Relaxed point defects in In3AsP2 (Cc)

Each is one defect in a periodic cell, named by the atoms that it adds and removes. Nearby atoms may have rearranged, and its site needn't be the most stable one. Unless it was free, the lattice is the bulk crystal's, which may come from another functional.

In in place of one As atom (As7In25P16, atomic moments summing to 1.1 μB), loosely relaxed in r2SCAN+rVV10:
48
Lattice="-6.0694 6.312 6.8676 -6.0694 -6.312 6.8676 8.5021 6.312 6.8702" pbc="T T T"
In -1.191 -1.033 3.4
In -1.123 3.095 3.407
P -2.364 1.051 4.284
P 1.258 3.21 4.34
In -2.417 1.033 6.832
In -2.365 -3.001 6.889
In -5.995 -1.098 6.923
In -5.987 3.196 6.86
In 1.299 3.213 6.899
In -2.366 5.075 6.949
In 4.895 5.202 6.912
As 0.055 1.061 7.713
P -3.605 3.046 7.747
P 7.311 5.238 7.715
P -3.601 -0.985 7.752
P 3.701 3.131 7.752
P 0.061 5.249 7.754
In -3.639 -1.026 10.297
In 0.052 1.108 10.328
In -3.566 3.091 10.296
In 3.751 3.124 10.31
In 0.015 5.263 10.301
In 0.096 9.427 10.299
In -7.216 1.113 10.39
In 3.724 7.418 10.356
In -3.536 7.441 10.526
P 2.484 1.053 11.103
As -8.421 -1.087 11.174
As -1.159 -1.062 11.163
P -4.804 1.056 11.201
P -8.426 3.21 11.177
P -1.163 3.177 11.168
As -4.795 5.236 11.183
As 2.491 5.251 11.176
P -1.106 7.37 11.218
P 2.494 9.489 11.177
In 2.275 1.04 13.631
In -4.872 1.047 13.749
In -1.163 3.208 13.722
In -4.768 5.202 13.812
In -1.181 7.36 13.776
In -9.672 1.043 14.598
As -2.382 1.065 14.605
P 1.241 3.149 14.587
P -6.012 3.151 14.618
P -2.357 5.262 14.613
As 1.284 7.377 14.635
In -2.387 5.252 17.171

In in place of one As atom (As7In25P16, charge +2), relaxed in r2SCAN+rVV10:
48
Lattice="-6.0694 6.312 6.8676 -6.0694 -6.312 6.8676 8.5021 6.312 6.8702" pbc="T T T"
In -1.203 -1.03 3.42
In -1.128 3.102 3.43
P -2.359 1.057 4.278
P 1.279 3.232 4.286
In -2.353 1.029 6.814
In -6.011 3.156 6.834
In -2.431 -2.896 6.909
In -6.017 -1.053 6.895
In 1.301 3.246 6.876
In 4.911 5.225 6.893
In -2.423 4.944 6.957
As 0.113 1.062 7.685
P 3.706 3.165 7.728
P 7.357 5.232 7.727
P 0.008 5.266 7.73
P -3.637 -0.91 7.761
P -3.644 2.957 7.759
In -3.603 -0.984 10.299
In 0.094 1.106 10.302
In -3.522 3.043 10.3
In 3.759 3.161 10.287
In 0.021 5.238 10.278
In 3.725 7.419 10.348
In -7.221 1.121 10.392
In -3.528 7.435 10.704
P 2.548 1.052 11.087
As -4.776 5.21 11.117
As -8.437 -1.067 11.194
As -1.127 -1.044 11.15
P -4.814 1.057 11.201
P -8.44 3.202 11.204
P -1.129 3.158 11.158
As 2.487 5.263 11.158
P -1.087 7.368 11.172
P 2.489 9.479 11.162
In 2.112 1.044 13.552
In -4.884 1.046 13.736
In -1.145 3.187 13.706
In -4.774 5.173 13.782
In -1.236 7.36 13.763
In -9.62 1.018 14.567
As -2.384 1.065 14.598
P -6.062 3.133 14.59
P 1.286 3.163 14.602
P -2.358 5.231 14.585
As 1.224 7.379 14.633
In -5.968 3.14 17.141
In -2.383 5.216 17.146

In in place of one As atom (As7In25P16, charge -1, atomic moments summing to 0.6 μB), loosely relaxed in r2SCAN+rVV10:
48
Lattice="-6.0694 6.312 6.8676 -6.0694 -6.312 6.8676 8.5021 6.312 6.8702" pbc="T T T"
In -1.204 -1.033 3.375
P -2.374 1.059 4.266
P 1.269 3.182 4.3
In -2.461 1.039 6.812
In -2.309 -3.041 6.933
In -5.997 -1.131 6.93
In -5.986 3.242 6.869
In 1.318 3.175 6.857
In 4.871 5.182 6.906
In -2.302 5.13 7.009
P -3.594 -1.011 7.735
As 0.012 1.065 7.68
P -3.595 3.083 7.733
P 3.7 3.1 7.749
P 0.129 5.218 7.749
P 7.258 5.251 7.697
In -7.203 -3.201 10.249
In -3.656 -1.028 10.281
In 0.027 1.115 10.293
In -3.585 3.109 10.282
In 3.748 3.096 10.316
In 0.041 5.256 10.297
In 3.715 7.427 10.34
In 0.118 9.448 10.292
In -7.221 1.116 10.392
In -3.445 7.451 10.432
P 2.421 1.06 11.093
As -4.788 5.281 11.143
As -8.42 -1.077 11.203
As -1.178 -1.06 11.153
P -4.804 1.063 11.197
P -8.424 3.211 11.195
P -1.183 3.188 11.155
As 2.511 5.245 11.178
P -1.052 7.376 11.23
P 2.509 9.51 11.178
In 2.343 1.046 13.658
In -4.866 1.051 13.75
In -1.186 3.234 13.715
In -4.752 5.246 13.77
In -1.125 7.363 13.778
In -9.712 1.047 14.545
As -2.384 1.069 14.589
P 1.189 3.148 14.567
P -5.951 3.187 14.61
P -2.361 5.298 14.611
As 1.334 7.383 14.638
In -2.39 5.293 17.176

In in place of one As atom (As7In25P16, charge +1, atomic moments summing to 0.6 μB), relaxed in r2SCAN+rVV10:
48
Lattice="-6.0694 6.312 6.8676 -6.0694 -6.312 6.8676 8.5021 6.312 6.8702" pbc="T T T"
In -1.218 -1.045 3.432
In -1.143 3.116 3.425
P -2.359 1.06 4.29
P 1.271 3.239 4.294
In -2.393 1.031 6.827
In -6.006 -1.092 6.921
In -5.992 3.204 6.855
In 1.319 3.213 6.885
In 4.88 5.208 6.918
In -2.356 -2.959 6.988
In -2.347 5.016 6.992
As 0.074 1.073 7.713
P -3.615 3.014 7.75
P 7.284 5.214 7.746
P 0.079 5.252 7.74
P -3.617 -0.949 7.764
P 3.707 3.129 7.758
In -3.618 -0.969 10.302
In 0.079 1.116 10.34
In -3.537 3.086 10.291
In 3.756 3.129 10.327
In 0.042 5.244 10.287
In -7.219 1.129 10.39
In 3.727 7.43 10.357
In -3.482 7.487 10.639
P 2.5 1.06 11.145
As -4.767 5.272 11.099
As -8.43 -1.051 11.211
As -1.148 -1.045 11.17
P -4.81 1.086 11.205
P -1.149 3.183 11.171
As 2.504 5.263 11.178
P -1.055 7.389 11.174
P 2.512 9.506 11.177
P -8.438 3.189 11.253
In 2.209 1.033 13.68
In -4.873 1.064 13.746
In -1.168 3.212 13.723
In -4.74 5.247 13.77
In -1.173 7.373 13.762
In -9.689 1.009 14.532
As -2.388 1.074 14.606
P -5.98 3.191 14.594
P 1.228 3.17 14.609
P -2.347 5.28 14.601
As 1.28 7.387 14.633
In -5.937 3.169 17.145
In -2.384 5.271 17.168

One interstitial P atom (As8In24P17, charge -3), loosely relaxed in r2SCAN+rVV10:
49
Lattice="-6.0694 6.312 6.8676 -6.0694 -6.312 6.8676 8.5021 6.312 6.8702" pbc="T T T"
In -1.182 -0.99 3.282
In -1.025 3.08 3.446
P -2.428 1.084 4.202
P 1.384 3.225 4.269
As 0.612 -0.061 5.117
In -2.257 -2.98 6.734
In -2.337 1.139 6.787
In 4.841 5.242 6.83
In -5.932 -5.292 6.855
In -5.958 -1.091 6.881
In 1.244 3.06 6.86
In -5.903 3.246 6.898
In -2.397 5.144 6.994
P -3.552 -0.984 7.644
P 7.258 5.293 7.579
As 0.124 0.846 7.698
P 3.682 3.133 7.697
P -3.561 3.064 7.846
P 0.048 5.151 7.751
P -4.671 5.103 9.722
In -3.651 -0.988 10.193
In -7.239 1.074 10.315
In 0.173 1.128 10.276
In 3.771 3.124 10.254
In 0.054 5.222 10.286
In -3.561 7.362 10.297
In 3.671 7.522 10.321
In -0.016 9.417 10.322
In -3.565 3.205 10.949
As -1.191 -0.998 11.096
P -8.383 3.235 11.056
As 2.534 5.276 11.129
As -8.386 -1.109 11.213
P -4.874 1.001 11.168
P 2.569 1.067 11.162
P -1.006 3.134 11.226
P -1.168 7.295 11.179
P 2.394 9.531 11.192
In -4.264 4.454 13.386
In -4.958 0.959 13.722
In -1.199 7.339 13.74
In -0.978 3.185 13.779
As -9.501 1.191 14.485
As -2.427 1.102 14.561
P 1.412 3.11 14.624
As 1.292 7.392 14.564
P -6.021 3.09 14.658
P -2.205 5.224 14.702
In -2.361 5.244 17.223

One interstitial P atom (As8In24P17, charge -1), loosely relaxed in r2SCAN+rVV10:
49
Lattice="-6.0694 6.312 6.8676 -6.0694 -6.312 6.8676 8.5021 6.312 6.8702" pbc="T T T"
In -1.169 -1.087 3.385
In -1.074 3.131 3.523
P -2.267 1.001 4.247
P 1.315 3.218 4.389
P -3.941 3.092 6.494
In -2.414 0.995 6.804
In -6.054 -5.296 6.877
In -2.394 -3.077 6.856
In 1.311 3.214 6.946
In -5.938 -1.061 6.955
In 4.874 5.249 6.971
In -2.118 5.37 7.066
P 7.289 5.263 7.729
P -3.554 -1.019 7.814
As 0.099 1.035 7.758
P 3.71 3.141 7.788
P 0.311 5.393 7.812
P -2.608 3.215 8.269
In 3.726 3.116 10.34
In -3.614 -0.99 10.371
In -7.196 1.102 10.396
In 0.073 1.149 10.375
In 0.074 5.305 10.354
In -3.59 7.429 10.404
In 3.777 7.497 10.443
In -3.477 3.192 10.569
P 2.318 9.484 11.061
As -1.148 -1.03 11.213
P -4.779 1.113 11.21
P 2.497 1.055 11.205
P -8.446 3.183 11.18
As 2.556 5.297 11.219
P -1.184 7.359 11.214
As -8.379 -1.037 11.288
P -1.023 3.231 11.348
As -4.823 5.287 11.271
In 2.162 9.451 13.644
In -4.706 1.165 13.758
In -1.281 7.325 13.778
In -0.939 3.258 13.868
In -4.718 5.204 13.902
As -9.662 1.084 14.648
P -6.071 3.15 14.567
As -2.274 1.161 14.671
P 1.43 3.151 14.711
P -2.324 5.216 14.72
As 1.171 7.306 14.659
In -6.114 3.106 17.094
In -2.388 5.231 17.307

One interstitial P atom (As8In24P17, charge +1), loosely relaxed in r2SCAN+rVV10:
49
Lattice="-6.0694 6.312 6.8676 -6.0694 -6.312 6.8676 8.5021 6.312 6.8702" pbc="T T T"
In -1.132 3.185 3.518
In -1.187 -0.958 3.607
P -2.41 1.149 4.374
P 1.271 3.235 4.354
In -2.375 -3.023 6.825
In -6.078 -5.114 6.927
In -2.544 1.213 6.936
In 1.326 3.244 6.896
In 5.13 5 6.862
In -5.957 -1.14 6.96
P -5.159 4.527 6.966
In -2.129 5.421 7.009
P -3.573 -0.973 7.778
As -0.038 1.194 7.804
P 3.714 3.09 7.764
P 0.241 5.354 7.809
P -3.491 3.443 7.948
In 3.797 7.259 10.173
In -3.602 -1.02 10.332
In 3.699 3.065 10.313
In 0.045 5.287 10.345
In 0.042 1.145 10.42
In -3.578 7.486 10.38
In -7.173 1.193 10.45
In -3.556 3.237 10.499
P 2.381 9.301 10.687
As -1.096 -1.119 11.129
P -4.745 1.097 11.167
P 2.443 1.06 11.248
P -8.478 3.238 11.158
As 2.517 5.226 11.21
P -1.18 7.348 11.199
As -8.427 -0.986 11.257
P -1.137 3.232 11.26
As -4.798 5.37 11.311
In 2.105 8.857 13.089
In -4.661 1.078 13.713
In -1.344 7.251 13.747
In -1.14 3.28 13.808
In -4.866 5.304 13.923
As -2.141 0.946 14.461
P -6.032 3.112 14.45
As -9.643 1.182 14.644
P 1.236 3.212 14.712
As 1.112 7.209 14.695
P -2.464 5.236 14.757
P 1.468 11.618 14.771
In -6.144 3.031 16.947
In -2.449 5.239 17.372

One interstitial P atom (As8In24P17, charge -2, atomic moments summing to 0.5 μB), loosely relaxed in r2SCAN+rVV10:
49
Lattice="-6.0694 6.312 6.8676 -6.0694 -6.312 6.8676 8.5021 6.312 6.8702" pbc="T T T"
In -1.225 -1.001 3.256
In -1.075 3.099 3.438
P -2.424 1.073 4.218
P 1.334 3.252 4.269
As 0.665 -0.032 5.06
In -2.286 1.069 6.793
In 4.843 5.21 6.819
In -5.933 -5.294 6.854
In -5.961 -1.103 6.885
In 1.253 3.051 6.856
In -5.896 3.233 6.935
In -2.376 5.153 7.002
P 7.258 5.284 7.562
P -3.553 -1 7.655
As 0.169 0.823 7.731
P 3.685 3.115 7.701
P -3.509 3.024 7.814
P 0.063 5.145 7.754
P -4.711 5.179 9.701
In -3.66 -0.972 10.201
In -7.236 1.074 10.341
In 0.127 1.139 10.309
In 3.767 3.12 10.258
In 0.03 5.224 10.292
In -3.523 7.443 10.287
In 3.669 7.491 10.343
In 0.031 9.428 10.334
In -3.581 3.172 10.622
As -1.202 -1.011 11.092
P -8.386 3.233 11.069
As 2.51 5.255 11.138
As -8.418 -1.098 11.223
P -4.857 1.038 11.206
P 2.543 1.078 11.163
P -1.09 3.155 11.239
P -1.149 7.317 11.182
P 2.428 9.52 11.219
In -4.32 4.584 13.467
In -8.312 3.326 13.609
In -1.18 7.338 13.741
In -4.92 0.954 13.758
In -0.988 3.146 13.788
As -9.494 1.191 14.484
As -2.407 1.07 14.585
P 1.4 3.1 14.62
As 1.307 7.381 14.59
P -5.997 3.082 14.659
P -2.183 5.203 14.692
In -2.391 5.253 17.221

One interstitial P atom (As8In24P17, atomic moments summing to 0.5 μB), loosely relaxed in r2SCAN+rVV10:
49
Lattice="-6.0694 6.312 6.8676 -6.0694 -6.312 6.8676 8.5021 6.312 6.8702" pbc="T T T"
In -1.196 -1.069 3.424
In -1.085 3.124 3.522
P -2.314 1.026 4.289
P 1.307 3.215 4.374
P -3.938 3.103 6.517
In -2.23 0.933 6.833
In -6.035 -5.289 6.893
In -2.395 -3.083 6.867
In 1.334 3.234 6.923
In -5.939 -1.072 6.95
In 4.889 5.248 6.966
In -2.079 5.4 6.97
P -3.548 -1.002 7.797
As 0.198 1.04 7.807
P 3.722 3.149 7.786
P 7.294 5.29 7.761
P 0.291 5.376 7.823
P -2.652 3.198 8.222
In 3.719 3.118 10.332
In -3.616 -0.997 10.354
In -7.209 1.125 10.398
In 0.079 1.145 10.428
In 0.051 5.3 10.368
In -3.57 7.434 10.411
In 3.734 7.478 10.423
In -3.508 3.166 10.574
P 2.324 9.492 11.084
As -8.411 -1.037 11.232
As -1.157 -1.034 11.212
P -4.798 1.087 11.217
P 2.501 1.065 11.223
P -8.461 3.189 11.192
As 2.534 5.282 11.218
P -1.172 7.371 11.218
P -1.06 3.226 11.342
As -4.824 5.295 11.25
In 2.127 9.47 13.662
In -4.721 1.155 13.767
In -1.267 7.339 13.772
In -0.952 3.254 13.865
In -4.71 5.175 13.872
P -6.068 3.15 14.572
As -9.638 1.064 14.659
As -2.279 1.151 14.666
P 1.421 3.147 14.712
P -2.32 5.228 14.699
As 1.184 7.3 14.663
In -6.102 3.117 17.098
In -2.43 5.25 17.264

One interstitial As atom (As9In24P16, charge +3), relaxed in r2SCAN+rVV10:
49
Lattice="-6.0694 6.312 6.8676 -6.0694 -6.312 6.8676 8.5021 6.312 6.8702" pbc="T T T"
In -1.105 3.103 3.406
In -1.403 -1.035 3.559
P -2.43 1.135 4.314
P 1.268 3.204 4.296
In -2.327 -3.012 6.831
In -2.428 1.019 6.846
In 1.344 3.225 6.835
In -2.191 5.198 6.785
In -5.995 -1.111 6.882
In 4.817 5.201 6.861
As 0.029 1.14 7.713
P 3.715 3.106 7.733
P 0.123 5.256 7.737
P -3.611 -1.036 7.752
P -3.622 3.226 7.758
P 7.379 5.266 7.77
As -4.886 5.241 8.6
In -3.601 -1.048 10.297
In -7.178 1.116 10.346
In 0.064 1.112 10.336
In 3.683 3.108 10.274
In 0.03 5.264 10.273
In 3.682 7.411 10.328
In 0.063 9.401 10.273
In -3.487 3.015 10.41
In -3.497 7.506 10.424
As -8.419 -1.063 11.087
As -1.123 -1.069 11.136
P 2.477 1.038 11.103
P 2.47 9.499 11.087
P -4.797 1.016 11.171
P -8.504 3.11 11.178
P -1.109 3.192 11.181
As 2.49 5.247 11.151
As -4.835 5.258 11.183
P -1.112 7.343 11.173
In 2.374 1.171 13.604
In 2.402 9.371 13.586
In -4.796 1.023 13.708
In -1.136 3.229 13.722
In -1.219 7.34 13.71
In -4.84 5.213 13.964
As -9.639 1.026 14.583
As -2.34 1.09 14.593
P -6.034 3.067 14.584
P 1.249 3.171 14.609
P -2.39 5.263 14.59
As 1.236 7.318 14.616
In -2.399 5.269 17.144

One interstitial As atom (As9In24P16, charge +1), loosely relaxed in r2SCAN+rVV10:
49
Lattice="-6.0694 6.312 6.8676 -6.0694 -6.312 6.8676 8.5021 6.312 6.8702" pbc="T T T"
In -1.448 -0.898 3.654
P 1.268 3.154 4.339
P -2.461 1.254 4.407
In -2.313 5.257 6.831
In -6.015 -1.164 6.916
In 1.266 3.174 6.88
In 4.861 5.106 6.936
In -2.51 1.019 6.964
As 0.001 1.046 7.747
P -3.593 3.235 7.749
P 0.059 5.234 7.744
P -3.631 -1.101 7.773
P 3.645 3.053 7.761
P 7.318 5.241 7.763
As -5.402 4.222 9.004
In -7.039 1.401 10.244
In -7.181 -3.102 10.326
In -3.637 -1.09 10.321
In 3.67 3.075 10.309
In 0.048 5.303 10.28
In 3.699 7.41 10.309
In 0.026 9.42 10.254
In 0.099 1.049 10.361
In -3.551 7.422 10.366
In -3.346 3.011 10.529
P 2.482 9.538 10.968
As -8.312 -0.869 11.095
As -1.165 -1.082 11.189
P -4.731 1.023 11.221
P 2.487 1.014 11.188
P -8.526 3.206 11.215
P -0.979 3.183 11.243
As 2.506 5.255 11.17
P -1.145 7.36 11.171
As -4.788 5.29 11.268
In 2.371 9.343 13.43
In 2.412 1.018 13.732
In -1.26 7.306 13.704
In -4.833 0.999 13.763
In -8.488 3.147 13.762
In -1.097 3.19 13.794
In -4.825 5.146 13.934
As 1.219 7.311 14.541
As -9.694 1.014 14.625
As -2.344 1.028 14.578
P -6.08 3.059 14.589
P -2.38 5.225 14.61
P 1.28 3.098 14.656
In -2.287 5.331 17.16

One interstitial As atom (As9In24P16, charge -1), loosely relaxed in r2SCAN+rVV10:
49
Lattice="-6.0694 6.312 6.8676 -6.0694 -6.312 6.8676 8.5021 6.312 6.8702" pbc="T T T"
In -1.178 -1.136 3.36
In -1.069 3.099 3.533
P -2.285 0.956 4.19
P 1.325 3.195 4.381
P -3.832 3.073 6.538
In -2.417 0.921 6.734
In -6.059 -5.324 6.864
In -5.936 -1.116 6.934
In 1.318 3.187 6.939
In 4.898 5.196 6.955
In -2.206 5.297 7.026
P 7.322 5.206 7.705
P -3.551 -1.068 7.79
As 0.079 1.019 7.766
P 3.717 3.103 7.781
P 0.245 5.333 7.8
As -2.452 3.123 8.476
In -0.018 9.386 10.237
In 3.725 3.079 10.334
In 0.035 5.243 10.344
In -3.607 -1.01 10.35
In -7.196 1.077 10.365
In 0.041 1.141 10.389
In -3.581 7.403 10.396
In 3.758 7.436 10.396
In -3.565 3.178 10.72
P 2.356 9.449 11.061
As -8.381 -1.053 11.24
As -1.145 -1.067 11.2
P -4.812 1.049 11.243
P 2.482 1.027 11.191
P -8.447 3.144 11.176
As 2.534 5.251 11.197
P -1.177 7.327 11.206
As -4.866 5.313 11.309
P -1.052 3.201 11.41
In 2.25 9.406 13.635
In -8.439 3.181 13.724
In -4.73 1.087 13.784
In -1.26 7.293 13.765
In -0.929 3.221 13.914
In -4.726 5.192 13.933
As -9.67 1.046 14.64
As -2.278 1.102 14.642
P -6.049 3.111 14.576
As 1.204 7.277 14.63
P 1.441 3.111 14.724
P -2.321 5.193 14.711
In -2.388 5.214 17.282

One interstitial As atom (As9In24P16, atomic moments summing to 0.5 μB), loosely relaxed in r2SCAN+rVV10:
49
Lattice="-6.0694 6.312 6.8676 -6.0694 -6.312 6.8676 8.5021 6.312 6.8702" pbc="T T T"
In -1.191 -1.13 3.381
In -1.073 3.083 3.524
P -2.315 0.965 4.208
P 1.314 3.18 4.376
P -3.781 3.087 6.585
In -2.301 0.859 6.735
In -6.05 -5.316 6.877
In -5.95 -1.123 6.936
In 1.316 3.194 6.928
In -2.161 5.372 6.887
In 4.902 5.189 6.952
P 7.32 5.228 7.724
P -3.561 -1.06 7.783
As 0.117 1.023 7.805
P 3.711 3.108 7.785
P 0.208 5.316 7.814
As -2.456 3.141 8.444
In 0.001 9.388 10.243
In -3.609 -1.029 10.346
In 3.718 3.08 10.33
In -7.198 1.107 10.354
In 0.053 1.127 10.439
In 0.02 5.24 10.371
In -3.563 7.398 10.406
In 3.728 7.417 10.39
In -3.57 3.136 10.734
P 2.373 9.452 11.08
As -8.403 -1.051 11.151
As -1.149 -1.078 11.202
P 2.487 1.032 11.208
P -8.458 3.149 11.187
As 2.516 5.238 11.203
P -1.164 7.337 11.212
P -4.824 1.016 11.253
As -4.858 5.3 11.29
P -1.071 3.189 11.418
In 2.259 9.444 13.647
In -8.443 3.183 13.735
In -4.748 1.076 13.797
In -1.242 7.319 13.765
In -0.96 3.218 13.925
In -4.732 5.176 13.91
As -2.29 1.085 14.645
P -6.051 3.111 14.583
As 1.228 7.297 14.623
As -9.657 1.037 14.651
P 1.421 3.11 14.721
P -2.325 5.219 14.691
In -2.43 5.229 17.242

One interstitial As atom (As9In24P16, charge +2, atomic moments summing to 0.5 μB), relaxed in r2SCAN+rVV10:
49
Lattice="-6.0694 6.312 6.8676 -6.0694 -6.312 6.8676 8.5021 6.312 6.8702" pbc="T T T"
In -1.49 -0.81 3.678
P 1.279 3.152 4.349
P -2.499 1.317 4.447
In -2.381 -3.102 6.848
In -6.054 -5.28 6.879
In -6.008 -1.16 6.921
In 1.278 3.184 6.887
In 4.897 5.096 6.945
In -2.349 5.289 6.89
In -2.525 1.037 7.003
As 0.002 1.057 7.735
P 0.042 5.23 7.742
P -3.621 -1.09 7.788
P 3.66 3.062 7.772
P -3.669 3.267 7.809
P 7.39 5.221 7.808
As -5.576 3.924 9.128
In -7.157 -3.101 10.329
In -3.613 -1.092 10.341
In 0.134 1.04 10.35
In -7.118 1.261 10.311
In 3.683 3.088 10.321
In 0.066 5.32 10.275
In -3.547 7.441 10.33
In 3.687 7.406 10.29
In -3.27 2.997 10.565
P 2.454 9.537 10.901
As -8.38 -0.939 11.138
As -1.138 -1.076 11.201
P -4.736 1.026 11.203
P 2.507 1.018 11.202
P -8.491 3.228 11.178
As -4.806 5.271 11.17
As 2.515 5.261 11.179
P -1.154 7.36 11.156
P -0.92 3.182 11.253
In 2.368 9.345 13.345
In -4.825 0.985 13.75
In -1.237 7.332 13.689
In -1.095 3.193 13.806
In -4.832 5.158 13.886
As -2.322 1.013 14.565
As -9.668 1.089 14.604
P -6.058 3.065 14.552
P -2.384 5.25 14.563
As 1.238 7.325 14.558
P 1.281 3.098 14.668
In -6.078 3.11 17.083
In -2.329 5.339 17.112
